Relaxed structures: P63/m Nb3S4(10-10) on Pbcn W2C(010)

3 cells of Nb3S4(10-10) on 4 of W2C(010), with [1-210] along [100]; the film is strained by +2.3% and −1.8% in the plane and −0.3% along its normal. The learned potential PET-MAD placed the film on the substrate, for up to three pairs of terminations. DFT then relaxed up to 6 Å on each side of the interface, with the rest of the substrate held and the rest of the film rigid, and the same atoms of each slab alone.

The interface (32 C, 36 Nb, 48 S and 64 W atoms), relaxed in r2SCAN+rVV10:
180
Lattice="9.4096 0 0 0 10.3883 0 0 0 40.96" pbc="T T F"
C 2.348 1.294 6.664
C 7.053 1.294 6.664
C 2.348 6.488 6.664
C 7.053 6.488 6.664
W 3.605 2.858 7.005
W 8.31 2.858 7.005
W 1.098 4.918 7.007
W 5.803 4.918 7.007
W 3.605 8.052 7.005
W 8.31 8.052 7.005
W 1.098 10.113 7.007
W 5.803 10.113 7.007
W 3.62 0.4 8.228
W 8.325 0.4 8.228
W 1.087 2.187 8.229
W 5.792 2.187 8.229
C 2.354 3.89 8.237
C 7.059 3.89 8.237
W 3.62 5.594 8.228
W 8.325 5.594 8.228
W 1.087 7.381 8.229
W 5.792 7.381 8.229
C 2.354 9.085 8.237
C 7.059 9.085 8.237
C 0 1.295 9.819
C 4.705 1.295 9.819
W 3.487 3.035 9.823
W 8.192 3.035 9.823
W 1.216 4.747 9.82
W 5.921 4.747 9.82
C 0 6.489 9.819
C 4.705 6.489 9.819
W 3.487 8.229 9.823
W 8.192 8.229 9.823
W 1.216 9.941 9.82
W 5.921 9.941 9.82
W 3.488 0.425 11.298
W 8.193 0.425 11.298
W 1.214 2.166 11.298
W 5.919 2.166 11.298
C 0 3.893 11.294
C 4.705 3.893 11.294
W 3.488 5.619 11.298
W 8.193 5.619 11.298
W 1.214 7.361 11.298
W 5.919 7.361 11.298
C 0 9.087 11.294
C 4.705 9.087 11.294
W 3.547 3.037 12.832
W 8.274 3.026 12.843
W 1.143 4.755 12.839
W 5.858 4.754 12.825
W 3.548 8.239 12.839
W 8.275 8.217 12.845
W 1.137 9.95 12.842
W 5.854 9.946 12.839
C 2.335 1.298 12.861
C 7.074 1.295 12.857
C 2.337 6.494 12.864
C 7.062 6.497 12.855
W 3.589 0.428 14.293
W 8.306 0.444 14.331
W 5.821 2.18 14.264
C 2.347 3.9 14.349
C 7.074 3.885 14.34
W 3.6 5.627 14.284
W 8.283 5.634 14.322
W 1.097 7.328 14.344
W 5.832 7.373 14.297
C 7.088 9.08 14.345
W 1.113 2.133 14.354
C 2.316 9.1 14.352
C 4.746 1.321 15.857
W 3.478 3.039 15.908
W 8.171 2.992 15.922
W 1.166 4.728 15.887
W 5.962 4.764 15.899
C 4.775 6.535 15.893
W 3.461 8.235 15.876
W 8.148 8.18 15.943
W 1.197 9.949 15.936
W 5.967 9.986 15.872
C 9.365 1.264 16.012
C 9.368 6.459 15.963
W 3.424 5.569 17.043
W 3.458 0.433 17.127
W 1.284 2.322 17.158
W 5.967 2.292 17.19
W 8.143 5.437 17.244
W 1.287 7.442 17.156
W 8.131 0.148 17.265
C 4.711 9.14 17.325
W 5.874 7.438 17.355
C 9.402 3.867 17.522
C 4.718 4.003 17.46
C 0.04 9.001 17.514
Nb 4.081 2.635 19.112
S 6.837 6.073 19.335
Nb 4.297 6.081 19.418
Nb 4.473 9.447 19.374
S 6.555 2.572 19.554
S 6.923 9.705 19.615
S 3.25 0.812 20.571
S 3.176 4.326 20.637
S 3.288 7.82 20.687
Nb 5.903 7.789 21.001
Nb 5.714 0.901 21.128
Nb 5.697 4.35 21.052
S 7.908 0.908 22.51
S 7.89 4.366 22.478
S 7.953 7.815 22.513
S 5.1 6.111 22.844
S 5.052 2.646 22.851
S 5.108 9.505 22.862
S 1.46 2.619 22.975
S 1.452 6.088 22.977
S 1.462 9.553 22.977
Nb 3.193 0.886 23.194
Nb 3.174 4.36 23.208
Nb 3.176 7.815 23.236
Nb 8.557 2.64 24.134
Nb 8.57 6.069 24.144
Nb 8.575 9.564 24.145
Nb 6.266 0.89 24.374
Nb 6.276 4.36 24.374
Nb 6.294 7.806 24.384
Nb 2.252 2.627 25.327
Nb 2.252 6.09 25.327
Nb 2.252 9.553 25.327
S 3.98 0.885 25.545
S 3.98 4.347 25.545
S 3.98 7.81 25.545
S 0.355 0.904 25.65
S 0.355 4.367 25.65
S 0.355 7.83 25.65
S 6.934 2.618 26.013
S 6.934 6.081 26.013
S 6.934 9.544 26.013
Nb 9.095 2.633 27.469
Nb 9.095 6.096 27.469
Nb 9.095 9.558 27.469
S 2.111 2.637 27.951
S 2.111 6.1 27.951
S 2.111 9.563 27.951
S 8.001 0.912 28.849
S 8.001 4.375 28.849
S 8.001 7.837 28.849
Nb 1.017 0.917 29.333
Nb 1.017 4.38 29.333
Nb 1.017 7.843 29.333
S 3.108 0.912 30.895
S 3.108 4.375 30.895
S 3.108 7.837 30.895
S 0.279 2.643 31.143
S 6.019 2.643 31.134
S 0.279 6.106 31.143
S 6.019 6.106 31.134
S 0.279 9.569 31.143
S 6.019 9.568 31.134
Nb 7.79 0.91 31.402
Nb 7.79 4.373 31.402
Nb 7.79 7.835 31.402
Nb 3.732 2.642 32.535
Nb 3.732 6.104 32.535
Nb 3.732 9.567 32.535
Nb 1.433 0.913 32.705
Nb 1.433 4.376 32.705
Nb 1.433 7.838 32.705
Nb 6.754 2.648 33.402
Nb 6.754 6.111 33.402
Nb 6.754 9.574 33.402
S 8.445 0.915 33.835
S 8.445 4.378 33.835
S 8.445 7.841 33.835
S 5.013 0.913 34.04
S 5.013 4.375 34.04
S 5.013 7.838 34.04
S 2.068 2.646 34.306
S 2.068 6.109 34.306
S 2.068 9.571 34.306

The strained slab of P63/m Nb3S4(10-10) alone (36 Nb and 48 S atoms), relaxed in r2SCAN+rVV10:
84
Lattice="9.4096 0 0 0 10.3883 0 0 0 28" pbc="T T F"
Nb 4.52 2.701 6.476
Nb 4.52 6.163 6.476
Nb 4.52 9.627 6.476
S 6.859 2.701 6.731
S 6.859 6.163 6.731
S 6.859 9.626 6.731
S 3.289 0.97 7.709
S 3.289 4.432 7.709
S 3.29 7.895 7.709
Nb 5.775 0.969 8.163
Nb 5.775 4.432 8.163
Nb 5.775 7.895 8.163
S 7.917 0.972 9.691
S 7.917 4.435 9.691
S 7.917 7.898 9.691
S 5.083 2.7 10.045
S 5.083 6.162 10.045
S 5.083 9.625 10.045
S 1.467 2.701 10.139
S 1.467 6.164 10.139
S 1.467 9.627 10.139
Nb 3.185 0.97 10.381
Nb 3.185 4.432 10.381
Nb 3.185 7.895 10.381
Nb 8.581 2.703 11.325
Nb 8.581 6.166 11.325
Nb 8.581 9.629 11.325
Nb 6.294 0.966 11.573
Nb 6.294 4.428 11.573
Nb 6.294 7.891 11.573
Nb 2.26 2.702 12.501
Nb 2.26 6.165 12.501
Nb 2.26 9.628 12.501
S 3.988 0.96 12.719
S 3.988 4.422 12.719
S 3.988 7.885 12.719
S 0.362 0.979 12.824
S 0.362 4.442 12.824
S 0.362 7.905 12.824
S 6.941 2.693 13.187
S 6.941 6.156 13.187
S 6.941 9.619 13.187
Nb 9.102 2.708 14.643
Nb 9.102 6.171 14.643
Nb 9.102 9.633 14.643
S 2.119 2.712 15.126
S 2.119 6.175 15.126
S 2.119 9.638 15.126
S 8.009 0.987 16.023
S 8.009 4.45 16.023
S 8.009 7.912 16.023
Nb 1.025 0.992 16.508
Nb 1.025 4.455 16.508
Nb 1.025 7.918 16.508
S 3.116 0.987 18.07
S 3.116 4.45 18.07
S 3.116 7.912 18.07
S 0.286 2.718 18.317
S 6.027 2.718 18.309
S 0.286 6.181 18.317
S 6.027 6.181 18.309
S 0.286 9.644 18.317
S 6.027 9.643 18.309
Nb 7.798 0.985 18.577
Nb 7.798 4.448 18.577
Nb 7.798 7.911 18.577
Nb 3.74 2.717 19.709
Nb 3.74 6.179 19.709
Nb 3.74 9.642 19.709
Nb 1.44 0.988 19.879
Nb 1.44 4.451 19.879
Nb 1.44 7.913 19.879
Nb 6.762 2.723 20.576
Nb 6.762 6.186 20.576
Nb 6.762 9.649 20.576
S 8.453 0.99 21.009
S 8.453 4.453 21.009
S 8.453 7.916 21.009
S 5.021 0.988 21.214
S 5.021 4.451 21.214
S 5.021 7.913 21.214
S 2.075 2.721 21.481
S 2.075 6.184 21.481
S 2.075 9.646 21.481

The interface (32 C, 36 Nb, 48 S and 64 W atoms), relaxed in r2SCAN+rVV10:
180
Lattice="9.4096 0 0 0 10.3883 0 0 0 40.96" pbc="T T F"
C 2.348 3.896 6.696
C 7.053 3.896 6.696
C 2.348 9.09 6.696
C 7.053 9.09 6.696
W 3.344 0.396 6.983
W 8.049 0.396 6.983
W 1.37 2.192 6.986
W 6.074 2.192 6.986
W 3.344 5.59 6.983
W 8.049 5.59 6.983
W 1.37 7.386 6.986
W 6.074 7.386 6.986
C 4.704 1.294 8.323
C 9.409 1.294 8.323
W 3.512 3.009 8.33
W 8.217 3.009 8.33
W 1.194 4.775 8.332
W 5.899 4.775 8.332
C 4.704 6.488 8.323
C 9.409 6.488 8.323
W 3.512 8.204 8.33
W 8.217 8.204 8.33
W 1.194 9.969 8.332
W 5.899 9.969 8.332
C 0 3.893 9.839
C 4.705 3.893 9.839
C 0 9.087 9.839
C 4.705 9.087 9.839
W 3.5 0.425 9.853
W 8.205 0.425 9.853
W 1.203 2.167 9.85
W 5.908 2.167 9.85
W 3.5 5.62 9.853
W 8.205 5.62 9.853
W 1.203 7.361 9.85
W 5.908 7.361 9.85
C 2.352 1.298 11.39
C 7.057 1.298 11.39
W 3.565 3.02 11.364
W 8.27 3.02 11.364
W 1.139 4.77 11.366
W 5.843 4.77 11.366
C 2.352 6.493 11.39
C 7.057 6.493 11.39
W 3.565 8.214 11.364
W 8.27 8.214 11.364
W 1.139 9.964 11.366
W 5.843 9.964 11.366
C 2.362 3.888 12.85
W 3.564 0.422 12.888
W 8.239 0.421 12.882
W 1.142 2.181 12.862
W 5.855 2.176 12.892
C 7.047 3.895 12.856
W 3.554 5.617 12.879
W 8.248 5.609 12.866
W 1.161 7.373 12.873
W 5.854 7.37 12.878
C 2.369 9.088 12.851
C 7.033 9.095 12.856
C 4.711 1.285 14.43
C 9.402 1.302 14.394
W 3.509 3.013 14.424
W 8.196 3.016 14.409
W 5.902 4.742 14.445
W 1.199 4.758 14.383
C 0.007 6.484 14.379
C 4.725 6.496 14.391
W 3.507 8.231 14.435
W 8.212 8.2 14.359
W 1.202 9.97 14.379
W 5.922 9.958 14.47
W 3.527 5.594 15.839
W 3.484 0.417 15.924
W 8.21 0.443 15.919
W 1.188 2.19 15.884
W 5.901 2.169 15.932
C 9.377 3.883 15.919
W 8.203 5.61 15.86
W 1.224 7.343 15.869
C 0.016 9.092 15.864
C 4.644 3.84 16.022
W 5.89 7.339 15.955
C 4.728 9.101 16.02
W 8.116 8.26 17.235
W 1.311 4.76 17.304
W 6.045 4.782 17.287
C 2.446 6.494 17.341
W 3.311 2.934 17.423
W 8.086 3.151 17.427
W 3.409 8.211 17.377
W 1.249 9.836 17.351
W 6.147 9.994 17.354
C 2.221 1.215 17.456
C 7.091 1.354 17.573
C 7.067 6.505 17.572
Nb 8.641 5.716 18.818
Nb 0.564 1.827 18.904
S 2.32 8.888 19.518
Nb 9.179 9.026 19.477
S 1.811 5.442 19.559
S 2.784 2.289 19.858
S 8.38 3.59 20.147
S 8.414 0.568 20.547
S 8.179 7.195 20.716
Nb 1.506 0.428 21.097
Nb 1.255 7.207 21.105
Nb 1.287 3.703 21.181
S 3.55 0.308 22.546
S 3.487 3.816 22.542
S 3.468 7.247 22.482
S 0.667 9.004 22.826
S 0.66 2.014 22.897
S 0.613 5.485 22.856
S 6.442 2.045 22.957
S 6.443 5.486 22.957
S 6.447 8.986 22.952
Nb 8.182 0.333 23.201
Nb 8.168 3.749 23.197
Nb 8.14 7.237 23.221
Nb 4.133 5.538 24.15
Nb 4.148 8.94 24.147
Nb 4.155 2.062 24.161
Nb 1.867 0.302 24.386
Nb 1.832 3.763 24.374
Nb 1.843 7.242 24.368
Nb 7.234 2.045 25.319
Nb 7.234 5.508 25.319
Nb 7.234 8.97 25.319
S 8.962 0.302 25.536
S 8.962 3.765 25.536
S 8.962 7.228 25.536
S 5.336 0.322 25.642
S 5.336 3.785 25.642
S 5.336 7.248 25.642
S 2.506 2.036 26.004
S 2.506 5.499 26.004
S 2.506 8.962 26.004
Nb 4.667 2.051 27.46
Nb 4.667 5.513 27.46
Nb 4.667 8.976 27.46
S 7.093 2.055 27.943
S 7.093 5.518 27.943
S 7.093 8.98 27.943
S 3.573 0.33 28.84
S 3.573 3.792 28.84
S 3.573 7.255 28.84
Nb 5.999 0.335 29.325
Nb 5.999 3.798 29.325
Nb 5.999 7.261 29.325
S 8.089 0.33 30.887
S 8.089 3.792 30.887
S 8.089 7.255 30.887
S 1.591 2.061 31.126
S 5.26 2.061 31.135
S 1.591 5.524 31.126
S 5.26 5.524 31.135
S 1.591 8.986 31.126
S 5.26 8.986 31.135
Nb 3.362 0.328 31.394
Nb 3.362 3.791 31.394
Nb 3.362 7.253 31.394
Nb 8.714 2.059 32.527
Nb 8.714 5.522 32.527
Nb 8.714 8.985 32.527
Nb 6.414 0.331 32.697
Nb 6.414 3.793 32.697
Nb 6.414 7.256 32.697
Nb 2.326 2.066 33.394
Nb 2.326 5.529 33.394
Nb 2.326 8.992 33.394
S 4.017 0.333 33.826
S 4.017 3.796 33.826
S 4.017 7.258 33.826
S 0.585 0.331 34.031
S 0.585 3.793 34.031
S 0.585 7.256 34.031
S 7.049 2.064 34.298
S 7.049 5.526 34.298
S 7.049 8.989 34.298

The interface (32 C, 36 Nb, 48 S and 64 W atoms), relaxed in r2SCAN+rVV10:
180
Lattice="9.4096 0 0 0 10.3883 0 0 0 40.96" pbc="T T F"
C 2.348 1.294 6.748
C 7.053 1.294 6.748
C 2.348 6.488 6.748
C 7.053 6.488 6.748
W 3.605 2.858 7.089
W 8.31 2.858 7.089
W 1.098 4.918 7.091
W 5.803 4.918 7.091
W 3.605 8.052 7.089
W 8.31 8.052 7.089
W 1.098 10.113 7.091
W 5.803 10.113 7.091
W 3.62 0.4 8.312
W 8.325 0.4 8.312
W 1.087 2.187 8.313
W 5.792 2.187 8.313
C 2.354 3.89 8.321
C 7.059 3.89 8.321
W 3.62 5.594 8.312
W 8.325 5.594 8.312
W 1.087 7.381 8.313
W 5.792 7.381 8.313
C 2.354 9.085 8.321
C 7.059 9.085 8.321
C 0 1.295 9.902
C 4.705 1.295 9.902
W 3.487 3.035 9.907
W 8.192 3.035 9.907
W 1.216 4.747 9.904
W 5.921 4.747 9.904
C 0 6.489 9.902
C 4.705 6.489 9.902
W 3.487 8.229 9.907
W 8.192 8.229 9.907
W 1.216 9.941 9.904
W 5.921 9.941 9.904
W 3.488 0.425 11.382
W 8.193 0.425 11.382
W 1.214 2.166 11.382
W 5.919 2.166 11.382
C 0 3.893 11.378
C 4.705 3.893 11.378
W 3.488 5.619 11.382
W 8.193 5.619 11.382
W 1.214 7.361 11.382
W 5.919 7.361 11.382
C 0 9.087 11.378
C 4.705 9.087 11.378
C 2.343 1.308 12.942
C 7.07 1.295 12.943
W 3.553 3.034 12.921
W 8.277 3.03 12.926
W 1.151 4.761 12.913
W 5.845 4.755 12.931
C 2.362 6.493 12.937
C 7.049 6.49 12.938
W 3.556 8.235 12.917
W 8.247 8.233 12.906
W 1.132 9.964 12.919
W 5.853 9.958 12.921
W 8.285 0.45 14.433
W 3.568 0.458 14.418
W 1.131 2.154 14.444
W 5.849 2.15 14.41
C 2.359 3.899 14.415
C 7.072 3.895 14.418
W 3.577 5.638 14.414
W 8.29 5.627 14.383
W 5.825 7.35 14.392
W 1.118 7.355 14.381
C 2.337 9.101 14.396
C 7.053 9.095 14.42
W 1.214 4.791 15.918
W 3.469 8.238 15.926
C 4.7 1.306 16.035
W 3.479 3.022 15.96
W 8.184 3.048 15.999
W 5.968 4.789 15.978
C 4.676 6.484 16.048
C 9.38 6.503 15.995
W 8.17 8.231 15.963
W 1.215 9.966 15.951
W 5.929 9.981 15.97
C -0.001 1.315 16.064
W 1.289 7.424 17.245
W 3.405 0.269 17.32
W 5.986 2.299 17.284
W 5.877 7.553 17.286
W 8.285 0.238 17.406
W 1.186 2.394 17.391
C 4.73 3.842 17.421
W 3.539 5.462 17.394
W 8.156 5.596 17.358
C 4.651 9.144 17.44
C 9.394 4.013 17.538
C 0.081 8.996 17.536
S 4.883 1.206 19.335
S 2.023 6.477 19.396
S 4.814 4.918 19.53
S 2.175 9.997 19.515
S 2.081 2.924 19.609
S 7.944 6.471 19.636
S 5.102 8.117 19.569
S 7.73 2.899 19.744
Nb 0.147 4.45 19.798
Nb 0.18 8.424 19.806
S 7.717 10.017 19.755
Nb 0.179 1.29 19.997
Nb 5.477 3.03 20.967
Nb 5.549 9.987 21.061
Nb 3.246 1.318 21.217
Nb 5.564 6.46 21.207
Nb 3.261 8.218 21.166
Nb 3.217 4.76 21.275
Nb 8.585 3 22.123
Nb 8.565 6.513 22.107
Nb 8.598 9.964 22.134
S 0.882 4.759 22.206
S 0.924 8.236 22.178
S 0.936 1.293 22.357
S 6.726 1.314 22.5
S 6.768 4.722 22.51
S 6.769 8.24 22.529
S 3.843 9.94 22.842
S 3.877 3.032 22.868
S 3.804 6.51 22.896
Nb 6.092 3.03 24.282
Nb 6.092 6.493 24.282
Nb 6.092 9.956 24.282
S 8.519 3.034 24.765
S 8.519 6.497 24.765
S 8.519 9.96 24.765
S 4.999 1.309 25.662
S 4.999 4.772 25.662
S 4.999 8.234 25.662
Nb 7.424 1.315 26.147
Nb 7.424 4.777 26.147
Nb 7.424 8.24 26.147
S 0.184 1.323 27.601
S 0.184 4.786 27.601
S 0.184 8.249 27.601
S 6.764 3.037 27.961
S 6.764 6.5 27.961
S 6.764 9.963 27.961
S 3.137 3.063 28.073
S 3.137 6.526 28.073
S 3.137 9.989 28.073
Nb 4.865 1.321 28.288
Nb 4.865 4.784 28.288
Nb 4.865 8.247 28.288
Nb 0.829 3.051 29.226
Nb 0.829 6.514 29.226
Nb 0.829 9.977 29.226
Nb 7.989 1.318 29.48
Nb 7.989 4.781 29.48
Nb 7.989 8.243 29.48
Nb 3.961 3.053 30.403
Nb 3.961 6.516 30.403
Nb 3.961 9.979 30.403
S 5.686 1.321 30.626
S 5.686 4.784 30.626
S 5.686 8.247 30.626
S 2.054 1.319 30.741
S 2.054 4.781 30.741
S 2.054 8.244 30.741
S 8.638 3.05 31.115
S 8.638 6.513 31.115
S 8.638 9.976 31.115
Nb 1.384 3.052 32.586
Nb 1.384 6.515 32.586
Nb 1.384 9.978 32.586
S 3.862 3.051 33.026
S 3.862 6.513 33.026
S 3.862 9.976 33.026
S 0.32 1.322 34.037
S 0.32 4.784 34.037
S 0.32 8.247 34.037
Nb 2.644 1.322 34.265
Nb 2.644 4.784 34.265
Nb 2.644 8.247 34.265

The strained slab of P63/m Nb3S4(10-10) alone (36 Nb and 48 S atoms), relaxed in r2SCAN+rVV10:
84
Lattice="9.4096 0 0 0 10.3883 0 0 0 28" pbc="T T F"
S 5.005 1.355 6.575
S 5.005 4.817 6.575
S 5.005 8.28 6.575
S 2.076 3.086 6.791
S 2.076 6.549 6.791
S 2.076 10.012 6.791
S 8.024 3.086 6.98
S 8.024 6.549 6.98
S 8.024 10.012 6.98
Nb 0.316 1.355 7.397
Nb 0.316 4.818 7.397
Nb 0.316 8.281 7.397
Nb 5.662 3.086 8.153
Nb 5.662 6.548 8.153
Nb 5.662 10.011 8.153
Nb 3.293 1.355 8.322
Nb 3.293 4.818 8.322
Nb 3.293 8.28 8.322
Nb 8.708 3.086 9.405
Nb 8.708 6.549 9.405
Nb 8.708 10.012 9.405
S 1.041 1.355 9.708
S 6.806 1.355 9.684
S 1.041 4.818 9.708
S 6.806 4.818 9.684
S 1.041 8.281 9.708
S 6.806 8.28 9.684
S 3.953 3.086 9.937
S 3.953 6.548 9.937
S 3.953 10.011 9.937
Nb 6.055 3.084 11.495
Nb 6.055 6.546 11.495
Nb 6.055 10.009 11.495
S 8.482 3.088 11.978
S 8.482 6.551 11.978
S 8.482 10.014 11.978
S 4.962 1.363 12.876
S 4.962 4.825 12.876
S 4.962 8.288 12.876
Nb 7.388 1.368 13.36
Nb 7.388 4.831 13.36
Nb 7.388 8.294 13.36
S 0.147 1.377 14.814
S 0.147 4.84 14.814
S 0.147 8.302 14.814
S 6.727 3.091 15.175
S 6.727 6.554 15.175
S 6.727 10.017 15.175
S 3.101 3.117 15.286
S 3.101 6.579 15.286
S 3.101 10.042 15.286
Nb 4.828 1.375 15.501
Nb 4.828 4.837 15.501
Nb 4.828 8.3 15.501
Nb 0.793 3.105 16.44
Nb 0.793 6.567 16.44
Nb 0.793 10.03 16.44
Nb 7.952 1.372 16.693
Nb 7.952 4.834 16.693
Nb 7.952 8.297 16.693
Nb 3.924 3.107 17.616
Nb 3.924 6.57 17.616
Nb 3.924 10.032 17.616
S 5.649 1.375 17.84
S 5.649 4.838 17.84
S 5.649 8.3 17.84
S 2.017 1.372 17.955
S 2.017 4.835 17.955
S 2.017 8.298 17.955
S 8.601 3.104 18.328
S 8.601 6.567 18.328
S 8.601 10.03 18.328
Nb 1.348 3.106 19.8
Nb 1.348 6.568 19.8
Nb 1.348 10.031 19.8
S 3.826 3.104 20.24
S 3.826 6.567 20.24
S 3.826 10.03 20.24
S 0.283 1.375 21.25
S 0.283 4.838 21.25
S 0.283 8.301 21.25
Nb 2.607 1.375 21.479
Nb 2.607 4.838 21.479
Nb 2.607 8.301 21.479
